Relaxed crystal structures

BeCr2O4 (Fd-3m), relaxed in r2SCAN:
{"group": "Fd-3m", "origin": 2, "cell": {"a": 7.896}, "sites": [["Cr", "16c", 0, 0, 0], ["Be", "8b", 0.375, 0.375, 0.375], ["O", "32e", 0.2507, 0.2507, 0.2507]]}

LiAl2O4 (Fd-3m), relaxed in r2SCAN:
{"group": "Fd-3m", "origin": 2, "cell": {"a": 8.037}, "sites": [["Al", "16c", 0, 0, 0], ["Li", "8b", 0.375, 0.375, 0.375], ["O", "32e", 0.2352, 0.2352, 0.2352]]}

LiAl2O3F (R-3m), relaxed in r2SCAN:
{"group": "R-3m", "cell": {"a": 5.757, "c": 13.47}, "sites": [["Al", "3a", 0, 0, 0], ["Al", "9d", 0.5, 0, 0.5], ["Li", "6c", 0, 0, 0.3961], ["F", "6c", 0, 0, 0.2508], ["O", "18h", 0.1452, 0.8548, 0.0929]]}

Mg2CrO4 (Fd-3m), relaxed in r2SCAN:
{"group": "Fd-3m", "origin": 2, "cell": {"a": 8.287}, "sites": [["Mg", "16c", 0, 0, 0], ["Cr", "8b", 0.375, 0.375, 0.375], ["O", "32e", 0.2497, 0.2497, 0.2497]]}
